Relaxed structures: P-421c Pd4Se(001) on C2/m Y2Si2O7(110)

4 cells of Pd4Se(001) on 4 of Y2Si2O7(110), with [100] along [1-14]; the film is strained by −0.4% and −3.9% in the plane and +3.5% along its normal. The learned potential PET-MAD placed the film on the substrate, for up to three pairs of terminations. DFT then relaxed up to 6 Å on each side of the interface, with the rest of the substrate held and the rest of the film rigid, and the same atoms of each slab alone.

The interface (112 O, 80 Pd, 20 Se, 32 Si and 32 Y atoms), relaxed in r2SCAN+rVV10:
276
Lattice="8.7362 5.6056 0 -1.3984 11.2112 0 0 0 50.4" pbc="T T F"
O 3.627 8.333 7.321
O 8.345 8.333 7.321
O 2.928 13.939 7.321
O 7.645 13.939 7.321
O 2.138 6.006 7.582
O 6.856 6.006 7.582
O 1.439 11.612 7.582
O 6.157 11.612 7.582
Y 1.137 4.125 7.932
Y 5.854 4.125 7.932
Y 0.437 9.73 7.932
Y 5.155 9.73 7.932
Si 2.801 7.308 8.265
Si 7.519 7.308 8.265
Si 2.102 12.914 8.265
Si 6.82 12.914 8.265
O 2.367 2.684 8.992
O 1.668 8.289 8.992
O 6.386 8.289 8.992
O 5.687 13.895 8.992
O 3.753 6.787 9.522
O 8.471 6.787 9.522
O 3.054 12.393 9.522
O 7.772 12.393 9.522
O 0.442 4.527 9.934
O 5.159 4.527 9.934
O -0.257 10.133 9.934
O 4.46 10.133 9.934
Si -0.436 5.719 10.641
Si 4.281 5.719 10.641
Si -1.136 11.325 10.641
Si 3.582 11.325 10.641
Y 1.892 3.091 11.135
Y 1.193 8.697 11.135
Y 5.91 8.697 11.135
Y 5.211 14.303 11.135
O 3.042 5.031 11.433
O 7.76 5.031 11.433
O 2.343 10.637 11.433
O 7.06 10.637 11.433
O 1.179 1.02 11.641
O 0.48 6.625 11.641
O 5.198 6.625 11.641
O 4.498 12.231 11.641
O 3.34 2.363 12.785
O 0.746 4.017 12.815
O 5.464 4.017 12.815
O 2.641 7.969 12.785
O 7.359 7.969 12.785
O 0.047 9.623 12.815
O 4.765 9.623 12.815
O 6.659 13.575 12.785
Y 1.921 5.892 13.213
Y 6.639 5.892 13.213
Y 1.222 11.498 13.213
Y 5.939 11.498 13.213
Si 4.264 3.362 13.686
Si 3.565 8.968 13.686
Si 8.283 8.968 13.686
Si 7.584 14.574 13.686
O 3.34 4.506 14.395
O 2.641 10.112 14.395
O 7.359 10.112 14.395
O 6.659 15.717 14.395
O 0.261 2.48 14.861
O -0.438 8.086 14.861
O 4.28 8.086 14.861
O 3.58 13.691 14.861
O 1.201 6.06 15.327
O 5.918 6.06 15.327
O 0.502 11.666 15.327
O 5.219 11.666 15.327
Si 0.976 1.598 16.036
Si 0.276 7.204 16.036
Si 4.994 7.204 16.036
Si 4.295 12.809 16.036
Y 2.62 4.674 16.509
Y 1.921 10.28 16.509
Y 6.639 10.28 16.509
Y 5.939 15.885 16.509
O 1.9 2.597 16.937
O 3.795 6.549 16.907
O 8.512 6.549 16.907
O 1.201 8.203 16.937
O 5.918 8.203 16.937
O 3.095 12.155 16.907
O 7.813 12.155 16.907
O 5.219 13.809 16.937
O 4.039 3.926 18.169
O 1.445 5.58 18.198
O 6.163 5.58 18.198
O 3.34 9.532 18.169
O 8.058 9.532 18.169
O 0.746 11.185 18.198
O 5.464 11.185 18.198
O 7.359 15.137 18.169
Y 2.62 7.455 18.597
Y 7.338 7.455 18.597
Y 1.921 13.06 18.597
Y 6.639 13.06 18.597
Si 0.246 4.925 19.07
Si 4.964 4.925 19.07
Si -0.453 10.531 19.07
Si 4.264 10.531 19.07
O 0.021 0.463 19.778
O -0.678 6.069 19.778
O 4.039 6.069 19.778
O 3.34 11.675 19.778
O 0.96 4.043 20.244
O 5.678 4.043 20.244
O 0.261 9.649 20.244
O 4.979 9.649 20.244
O 2.599 2.017 20.711
O 1.9 7.623 20.711
O 6.618 7.623 20.711
O 5.918 13.228 20.711
Si 1.675 3.161 21.419
Si 0.976 8.766 21.419
Si 5.693 8.766 21.419
Si 4.994 14.372 21.419
Y 3.319 6.237 21.892
Y 8.037 6.237 21.892
Y 2.62 11.842 21.892
Y 7.338 11.842 21.892
O 0.475 2.506 22.291
O 2.599 4.16 22.32
O -0.224 8.112 22.291
O 4.494 8.112 22.291
O 1.9 9.765 22.32
O 6.618 9.765 22.32
O 3.795 13.717 22.291
O 5.918 15.371 22.32
O 4.083 11.103 23.275
O 0.084 5.484 23.506
O 4.72 5.498 23.468
O -0.678 11.157 23.477
O 2.158 7.204 23.625
O 1.471 12.755 23.65
O 6.887 7.088 23.73
O 6.265 12.67 23.686
Y 7.423 14.648 23.919
Y 4.068 3.403 23.998
Y 3.422 9.047 24
Y 8.046 9.042 23.972
Si 4.975 11.942 24.335
Si 1.022 6.414 24.479
Si 5.628 6.387 24.489
Si 0.232 12.092 24.465
O 0.756 2.055 25.222
O 5.368 10.607 25.246
O 4.14 13.071 25.151
O 0.071 7.451 25.32
O 4.745 7.516 25.266
O 1.894 5.365 25.426
O 6.139 5.192 25.523
O 0.85 11.017 25.525
O 7.07 15.251 25.96
O 2.729 9.28 26.126
O 7.612 9.7 26.145
O 3.607 3.489 26.2
Si 6.213 10.405 26.647
Si 2.644 4.701 26.728
Si 7.255 4.864 26.679
Si 1.676 10.366 26.766
Y -0.942 7.975 27.242
Y 0.016 2.593 27.273
O 7.689 6.269 27.343
Y 3.921 7.87 27.335
O 6.271 11.911 27.281
Y 3.737 13.414 27.274
O 2.501 11.564 27.486
O 3.533 5.75 27.564
O 5.488 9.345 27.62
O 1.487 4.093 27.683
O 0.654 9.502 27.676
O 5.351 14.898 27.695
Pd 1.045 5.348 29.432
Pd 3.641 4.261 29.484
Pd 7.956 6.656 29.502
Pd 0.805 8.454 29.53
Pd 5.213 11.248 29.453
Pd 2.442 12.166 29.561
Pd 6.664 15.029 29.601
Pd 5.592 7.89 29.681
Pd 1.347 2.598 30.394
Pd 7.626 9.63 30.405
Pd 3.234 6.844 30.537
Pd 3.066 9.591 30.529
Pd 0.21 11.01 30.544
Pd 7.364 12.434 30.475
Pd 4.518 13.784 30.52
Pd 5.814 5.313 30.682
Se 3.618 2.639 31.265
Se 0.899 6.839 31.273
Se 5.34 9.687 31.323
Se 8.153 5.408 31.554
Pd 0.883 4.604 32.313
Pd 8.101 7.688 32.295
Pd 2.388 11.619 32.324
Pd 5.234 11.874 32.307
Pd 6.745 14.366 32.335
Pd 3.685 4.829 32.382
Pd 5.288 7.424 32.368
Pd 0.859 9.062 32.357
Pd 2.25 2.462 33.433
Pd -0.625 6.649 33.448
Pd 2.372 7.021 33.43
Pd 3.77 9.468 33.425
Pd 3.854 14.004 33.428
Pd 6.587 5.227 33.516
Pd 6.759 9.833 33.454
Pd -0.462 11.241 33.511
Se 0.138 3.335 34.335
Se 4.468 6.16 34.35
Se 1.67 10.329 34.33
Se 5.977 13.141 34.345
Pd 3.567 4.104 35.254
Pd 1.078 5.367 35.255
Pd 7.936 6.907 35.254
Pd 5.446 8.169 35.255
Pd 0.684 8.309 35.254
Pd 5.052 11.111 35.254
Pd 2.563 12.374 35.255
Pd 6.931 15.177 35.255
Pd 1.479 2.588 36.366
Pd 5.847 5.391 36.366
Pd 3.165 6.878 36.369
Pd 2.964 9.595 36.366
Pd 7.533 9.68 36.369
Pd 0.282 11.082 36.369
Pd 7.332 12.398 36.366
Pd 4.65 13.885 36.369
Se 3.762 2.635 37.277
Se 8.131 5.438 37.277
Se 0.879 6.84 37.277
Se 5.247 9.642 37.277
Pd 0.926 4.61 38.182
Pd 3.724 4.862 38.185
Pd 5.295 7.413 38.182
Pd 8.092 7.664 38.185
Pd 0.841 9.066 38.185
Pd 2.411 11.617 38.182
Pd 5.209 11.869 38.185
Pd 6.779 14.42 38.182
Pd 2.263 2.445 39.281
Pd 6.632 5.248 39.281
Pd -0.62 6.649 39.281
Pd 2.385 7.026 39.279
Pd 3.748 9.452 39.281
Pd 6.753 9.829 39.279
Pd -0.499 11.23 39.279
Pd 3.869 14.033 39.279
Se 0.142 3.338 40.172
Se 4.51 6.141 40.172
Se 1.627 10.345 40.172
Se 5.995 13.148 40.172
Pd 3.599 4.15 41.194
Pd 1.052 5.329 41.197
Pd 7.967 6.953 41.194
Pd 5.42 8.132 41.197
Pd 0.716 8.354 41.194
Pd 5.084 11.157 41.194
Pd 2.537 12.336 41.197
Pd 6.905 15.139 41.197
Pd 1.536 2.579 42.095
Pd 5.905 5.382 42.095
Pd 3.116 6.9 42.093
Pd 3.021 9.586 42.095
Pd 7.484 9.703 42.093
Pd 0.233 11.104 42.093
Pd 7.389 12.389 42.095
Pd 4.601 13.907 42.093
Se 3.77 2.643 43.12
Se 8.138 5.445 43.12
Se 0.886 6.847 43.12
Se 5.254 9.649 43.12

The strained slab of P-421c Pd4Se(001) alone (80 Pd and 20 Se atoms), relaxed in r2SCAN+rVV10:
100
Lattice="8.7362 5.6056 0 -1.3984 11.2112 0 0 0 26.88" pbc="T T F"
Pd 3.583 4.261 6.654
Pd 1.023 5.219 6.653
Pd 7.951 7.063 6.654
Pd 5.391 8.021 6.653
Pd 0.7 8.465 6.654
Pd 5.068 11.268 6.654
Pd 2.508 12.226 6.653
Pd 6.876 15.028 6.653
Pd 1.46 2.623 7.592
Pd 5.828 5.425 7.592
Pd 3.147 6.857 7.594
Pd 2.945 9.629 7.592
Pd 7.515 9.66 7.594
Pd 0.263 11.061 7.594
Pd 7.313 12.432 7.592
Pd 4.631 13.864 7.594
Se 3.744 2.636 8.401
Se 8.113 5.439 8.401
Se 0.861 6.84 8.401
Se 5.229 9.643 8.401
Pd 0.893 4.609 9.417
Pd 3.715 4.868 9.416
Pd 5.261 7.412 9.417
Pd 8.083 7.67 9.416
Pd 0.832 9.072 9.416
Pd 2.378 11.616 9.417
Pd 5.2 11.875 9.416
Pd 6.746 14.419 9.417
Pd 2.237 2.451 10.518
Pd 6.605 5.254 10.518
Pd -0.646 6.655 10.518
Pd 2.369 7.024 10.52
Pd 3.722 9.458 10.518
Pd 6.737 9.827 10.52
Pd -0.515 11.228 10.52
Pd 3.853 14.031 10.52
Se 0.118 3.336 11.42
Se 4.486 6.139 11.42
Se 1.603 10.343 11.42
Se 5.971 13.146 11.42
Pd 3.547 4.106 12.325
Pd 1.058 5.368 12.325
Pd 7.915 6.909 12.325
Pd 5.426 8.171 12.325
Pd 0.664 8.31 12.325
Pd 5.032 11.113 12.325
Pd 2.542 12.375 12.325
Pd 6.911 15.178 12.325
Pd 1.459 2.59 13.436
Pd 5.827 5.392 13.436
Pd 3.145 6.879 13.439
Pd 2.943 9.596 13.436
Pd 7.513 9.682 13.439
Pd 0.262 11.083 13.439
Pd 7.312 12.399 13.436
Pd 4.63 13.886 13.439
Se 3.742 2.637 14.348
Se 8.11 5.44 14.348
Se 0.859 6.841 14.348
Se 5.227 9.644 14.348
Pd 0.906 4.612 15.253
Pd 3.704 4.863 15.255
Pd 5.274 7.414 15.253
Pd 8.072 7.666 15.255
Pd 0.821 9.067 15.255
Pd 2.391 11.618 15.253
Pd 5.189 11.87 15.255
Pd 6.759 14.421 15.253
Pd 2.364 7.027 16.349
Pd 6.732 9.83 16.349
Pd -0.519 11.232 16.349
Pd 3.849 14.034 16.349
Pd 2.243 2.447 16.351
Pd 6.611 5.249 16.351
Pd -0.64 6.651 16.351
Pd 3.728 9.454 16.351
Se 0.122 3.34 17.243
Se 4.49 6.143 17.243
Se 1.607 10.347 17.243
Se 5.975 13.15 17.243
Pd 3.579 4.151 18.265
Pd 1.032 5.33 18.267
Pd 7.947 6.954 18.265
Pd 5.4 8.133 18.267
Pd 0.696 8.356 18.265
Pd 5.064 11.158 18.265
Pd 2.517 12.337 18.267
Pd 6.885 15.14 18.267
Pd 1.516 2.58 19.165
Pd 5.884 5.383 19.165
Pd 3.096 6.902 19.164
Pd 3.001 9.587 19.165
Pd 7.464 9.704 19.164
Pd 0.213 11.106 19.164
Pd 7.369 12.39 19.165
Pd 4.581 13.909 19.164
Se 3.749 2.644 20.19
Se 8.117 5.447 20.19
Se 0.866 6.848 20.19
Se 5.234 9.651 20.19

The interface (112 O, 80 Pd, 20 Se, 32 Si and 32 Y atoms), relaxed in r2SCAN+rVV10:
276
Lattice="8.7362 5.6056 0 -1.3984 11.2112 0 0 0 50.4" pbc="T T F"
O 3.627 8.333 7.476
O 8.345 8.333 7.476
O 2.928 13.939 7.476
O 7.645 13.939 7.476
O 2.138 6.006 7.737
O 6.856 6.006 7.737
O 1.439 11.612 7.737
O 6.157 11.612 7.737
Y 1.137 4.125 8.088
Y 5.854 4.125 8.088
Y 0.437 9.73 8.088
Y 5.155 9.73 8.088
Si 2.801 7.308 8.42
Si 7.519 7.308 8.42
Si 2.102 12.914 8.42
Si 6.82 12.914 8.42
O 2.367 2.684 9.147
O 1.668 8.289 9.147
O 6.386 8.289 9.147
O 5.687 13.895 9.147
O 3.753 6.787 9.677
O 8.471 6.787 9.677
O 3.054 12.393 9.677
O 7.772 12.393 9.677
O 0.442 4.527 10.089
O 5.159 4.527 10.089
O -0.257 10.133 10.089
O 4.46 10.133 10.089
Si -0.436 5.719 10.796
Si 4.281 5.719 10.796
Si -1.136 11.325 10.796
Si 3.582 11.325 10.796
Y 1.892 3.091 11.29
Y 1.193 8.697 11.29
Y 5.91 8.697 11.29
Y 5.211 14.303 11.29
O 3.042 5.031 11.589
O 7.76 5.031 11.589
O 2.343 10.637 11.589
O 7.06 10.637 11.589
O 1.179 1.02 11.796
O 0.48 6.625 11.796
O 5.198 6.625 11.796
O 4.498 12.231 11.796
O 3.34 2.363 12.941
O 2.641 7.969 12.941
O 7.359 7.969 12.941
O 6.659 13.575 12.941
O 0.746 4.017 12.97
O 5.464 4.017 12.97
O 0.047 9.623 12.97
O 4.765 9.623 12.97
Y 1.921 5.892 13.369
Y 6.639 5.892 13.369
Y 1.222 11.498 13.369
Y 5.939 11.498 13.369
Si 4.264 3.362 13.841
Si 3.565 8.968 13.841
Si 8.283 8.968 13.841
Si 7.584 14.574 13.841
O 3.34 4.506 14.55
O 2.641 10.112 14.55
O 7.359 10.112 14.55
O 6.659 15.717 14.55
O 0.261 2.48 15.016
O -0.438 8.086 15.016
O 4.28 8.086 15.016
O 3.58 13.691 15.016
O 1.201 6.06 15.482
O 5.918 6.06 15.482
O 0.502 11.666 15.482
O 5.219 11.666 15.482
Si 0.976 1.598 16.191
Si 0.276 7.204 16.191
Si 4.994 7.204 16.191
Si 4.295 12.809 16.191
Y 2.62 4.674 16.664
Y 1.921 10.28 16.664
Y 6.639 10.28 16.664
Y 5.939 15.885 16.664
O 1.9 2.597 17.092
O 3.795 6.549 17.062
O 8.512 6.549 17.062
O 1.201 8.203 17.092
O 5.918 8.203 17.092
O 3.095 12.155 17.062
O 7.813 12.155 17.062
O 5.219 13.809 17.092
O 4.039 3.926 18.324
O 3.34 9.532 18.324
O 8.058 9.532 18.324
O 7.359 15.137 18.324
O 1.445 5.58 18.353
O 6.163 5.58 18.353
O 0.746 11.185 18.353
O 5.464 11.185 18.353
Y 2.62 7.455 18.752
Y 7.338 7.455 18.752
Y 1.921 13.06 18.752
Y 6.639 13.06 18.752
Si 0.246 4.925 19.225
Si 4.964 4.925 19.225
Si -0.453 10.531 19.225
Si 4.264 10.531 19.225
O 0.021 0.463 19.933
O -0.678 6.069 19.933
O 4.039 6.069 19.933
O 3.34 11.675 19.933
O 0.96 4.043 20.399
O 5.678 4.043 20.399
O 0.261 9.649 20.399
O 4.979 9.649 20.399
O 2.599 2.017 20.866
O 1.9 7.623 20.866
O 6.618 7.623 20.866
O 5.918 13.228 20.866
Si 1.675 3.161 21.574
Si 0.976 8.766 21.574
Si 5.693 8.766 21.574
Si 4.994 14.372 21.574
Y 3.319 6.237 22.047
Y 8.037 6.237 22.047
Y 2.62 11.842 22.047
Y 7.338 11.842 22.047
O 0.475 2.506 22.446
O -0.224 8.112 22.446
O 4.494 8.112 22.446
O 3.795 13.717 22.446
O 2.599 4.16 22.475
O 1.9 9.765 22.475
O 6.618 9.765 22.475
O 5.918 15.371 22.475
O 4.106 11.094 23.398
O 0.082 5.494 23.641
O 4.746 5.477 23.571
O -0.698 11.138 23.684
O 6.914 7.103 23.818
O 2.19 7.168 23.808
O 1.468 12.73 23.833
O 6.272 12.66 23.852
Y 3.417 9.057 24.108
Y 8.066 9.052 24.131
Y 7.402 14.629 24.116
Y 4.054 3.403 24.175
Si 4.979 11.924 24.483
Si 1.047 6.363 24.639
Si 5.679 6.364 24.564
Si 0.215 12.092 24.653
O 4.809 7.515 25.328
O 4.114 13.041 25.282
O 0.747 2.071 25.384
O 5.347 10.588 25.405
O 1.858 5.223 25.538
O 0.14 7.415 25.513
O 6.224 5.172 25.567
O 0.798 11.04 25.761
O 2.716 9.295 26.23
O 7.001 15.067 26.232
O 7.625 9.709 26.293
O 3.675 3.523 26.416
Si 7.226 4.848 26.837
Si 6.248 10.464 26.791
Si 2.607 4.664 26.909
Si 1.685 10.359 26.941
Y 4.028 7.907 27.31
O 6.339 11.998 27.306
Y -0.063 2.526 27.45
Y 3.78 13.334 27.403
O 7.73 6.22 27.468
Y -0.768 7.91 27.458
O 3.345 5.901 27.64
O 2.547 11.515 27.684
O 5.535 9.41 27.788
O 1.519 3.988 27.887
O 0.722 9.475 27.902
O 5.057 15.047 27.851
Pd 0.812 5.371 29.493
Pd 2.11 12.179 29.715
Pd 5.43 8.346 29.774
Pd 6.214 14.86 29.754
Pd 3.571 5.987 29.948
Pd 0.736 9.645 30.094
Se 1.238 1.701 30.231
Se 2.963 8.574 30.165
Pd 5.048 12.391 30.197
Pd 8.032 8.835 30.336
Se 7.342 11.453 30.274
Se 5.522 4.711 30.51
Pd 2.056 3.765 31.44
Pd -1.181 11.036 31.421
Pd 6.553 6.673 31.507
Pd -0.972 7.92 31.469
Pd 3.368 10.634 31.513
Pd 3.19 13.905 31.49
Pd 1.607 7.041 31.558
Pd 5.973 10.048 31.771
Pd 4.072 8.07 32.408
Pd 1.061 12.326 32.413
Pd -0.296 5.278 32.528
Pd 5.464 15.18 32.518
Pd 4.253 5.335 32.619
Pd 1.27 9.59 32.741
Pd -0.09 2.487 32.823
Pd 5.668 12.51 32.889
Se 1.956 5.285 33.434
Se -1.014 9.481 33.441
Se 3.308 12.274 33.406
Se 6.3 8.129 33.473
Pd 2.1 3.069 34.434
Pd 4.88 3.274 34.435
Pd 6.439 5.887 34.446
Pd -0.751 7.281 34.426
Pd 2.057 7.504 34.408
Pd 3.559 10.058 34.401
Pd 0.528 0.442 34.464
Pd 6.371 10.313 34.493
Pd 0.478 5.081 35.535
Pd 3.553 5.457 35.536
Pd 4.846 7.884 35.535
Pd 7.921 8.26 35.536
Pd 0.67 9.661 35.536
Pd 1.963 12.088 35.535
Pd 5.038 12.464 35.536
Pd 6.331 14.891 35.535
Se 1.275 1.767 36.451
Se 5.643 4.57 36.451
Se 2.76 8.774 36.451
Se 7.128 11.577 36.451
Pd 2.212 3.799 37.36
Pd 6.58 6.602 37.36
Pd 1.818 6.741 37.36
Pd -0.671 8.004 37.36
Pd 6.187 9.544 37.36
Pd 3.697 10.806 37.36
Pd -1.065 10.946 37.36
Pd 3.303 13.748 37.36
Pd -0.068 2.504 38.443
Pd -0.272 5.24 38.443
Pd 4.3 5.307 38.443
Pd 4.096 8.043 38.443
Pd 1.417 9.511 38.443
Pd 1.213 12.248 38.443
Pd 5.785 12.314 38.443
Pd 5.581 15.05 38.443
Se 2.015 5.27 39.383
Se 6.383 8.073 39.383
Se -0.869 9.474 39.383
Se 3.499 12.277 39.383
Pd 0.534 0.466 40.275
Pd 2.008 3.069 40.284
Pd 4.902 3.268 40.275
Pd 6.376 5.872 40.284
Pd -0.875 7.274 40.284
Pd 2.019 7.473 40.275
Pd 3.493 10.076 40.284
Pd 6.387 10.275 40.275
Pd 0.336 5.098 41.335
Pd 3.694 5.448 41.338
Pd 4.704 7.901 41.335
Pd 8.062 8.251 41.338
Pd 0.81 9.652 41.338
Pd 1.821 12.105 41.335
Pd 5.178 12.455 41.338
Pd 6.189 14.908 41.335
Se 1.275 1.775 42.542
Se 5.643 4.578 42.542
Se 2.76 8.782 42.542
Se 7.128 11.585 42.542
Pd 2.276 3.899 42.949
Pd 1.753 6.655 42.941
Pd 6.644 6.702 42.949
Pd -0.608 8.104 42.949
Pd 6.121 9.458 42.941
Pd -1.13 10.86 42.941
Pd 3.761 10.906 42.949
Pd 3.238 13.662 42.941

The strained slab of P-421c Pd4Se(001) alone (80 Pd and 20 Se atoms), relaxed in r2SCAN+rVV10:
100
Lattice="8.7362 5.6056 0 -1.3984 11.2112 0 0 0 26.88" pbc="T T F"
Se 1.046 2.003 6.69
Se 5.423 4.814 6.688
Se 2.592 8.22 6.775
Se 6.96 11.032 6.78
Pd 0.617 5.533 7.122
Pd 4.985 8.331 7.125
Pd 1.762 12.28 7.295
Pd 6.133 15.083 7.296
Pd 3.43 5.92 7.479
Pd 7.797 8.728 7.478
Pd 0.659 9.621 7.473
Pd 5.022 12.43 7.478
Pd 3.304 10.28 8.206
Pd 7.673 13.087 8.212
Pd 0.347 0.341 8.334
Pd 4.708 3.155 8.329
Pd 1.954 3.57 8.409
Pd 6.331 6.375 8.414
Pd 1.563 7.322 8.862
Pd 5.929 10.126 8.861
Pd -0.364 5.263 9.772
Pd 4.005 8.068 9.772
Se -0.916 9.463 9.803
Se 3.455 12.268 9.785
Pd 1.067 12.377 9.874
Pd 5.431 15.178 9.872
Pd -0.012 2.524 9.986
Pd 4.359 5.331 9.99
Pd 1.464 9.709 10.088
Pd 5.834 12.512 10.091
Se 1.973 5.258 10.33
Se 6.34 8.062 10.335
Pd -0.674 7.484 11.434
Pd 3.694 10.291 11.427
Pd -0.895 11.46 11.506
Pd 3.471 14.26 11.503
Pd 2.156 3.162 11.598
Pd 6.526 5.963 11.599
Pd 2.039 7.406 11.613
Pd 6.406 10.209 11.614
Pd 0.529 5.064 12.617
Pd 3.604 5.44 12.618
Pd 4.897 7.867 12.617
Pd 7.972 8.243 12.618
Pd 0.72 9.644 12.618
Pd 2.014 12.072 12.617
Pd 5.088 12.447 12.618
Pd 6.382 14.874 12.617
Se 1.326 1.75 13.533
Se 5.694 4.553 13.533
Se 2.811 8.757 13.533
Se 7.179 11.56 13.533
Pd 2.263 3.783 14.443
Pd 6.631 6.585 14.443
Pd 1.869 6.725 14.442
Pd -0.621 7.987 14.443
Pd 6.237 9.527 14.442
Pd 3.748 10.79 14.443
Pd -1.014 10.929 14.442
Pd 3.354 13.732 14.442
Pd -0.017 2.487 15.525
Pd -0.221 5.224 15.525
Pd 4.351 5.29 15.525
Pd 4.147 8.026 15.525
Pd 1.468 9.494 15.525
Pd 1.263 12.231 15.525
Pd 5.836 12.297 15.525
Pd 5.632 15.033 15.525
Se 2.065 5.253 16.465
Se 6.433 8.056 16.465
Se -0.818 9.457 16.465
Se 3.55 12.26 16.465
Pd 0.585 0.449 17.357
Pd 2.059 3.053 17.366
Pd 4.953 3.251 17.357
Pd 6.427 5.855 17.366
Pd -0.825 7.257 17.366
Pd 2.069 7.456 17.357
Pd 3.543 10.06 17.366
Pd 6.437 10.258 17.357
Pd 0.386 5.081 18.417
Pd 3.744 5.431 18.42
Pd 4.755 7.884 18.417
Pd 8.112 8.234 18.42
Pd 0.861 9.635 18.42
Pd 1.871 12.088 18.417
Pd 5.229 12.438 18.42
Pd 6.239 14.891 18.417
Se 1.326 1.758 19.624
Se 5.694 4.561 19.624
Se 2.81 8.765 19.624
Se 7.179 11.568 19.624
Pd 2.326 3.882 20.031
Pd 1.804 6.639 20.023
Pd 6.695 6.685 20.031
Pd -0.557 8.087 20.031
Pd 6.172 9.441 20.023
Pd -1.08 10.843 20.023
Pd 3.811 10.89 20.031
Pd 3.288 13.646 20.023
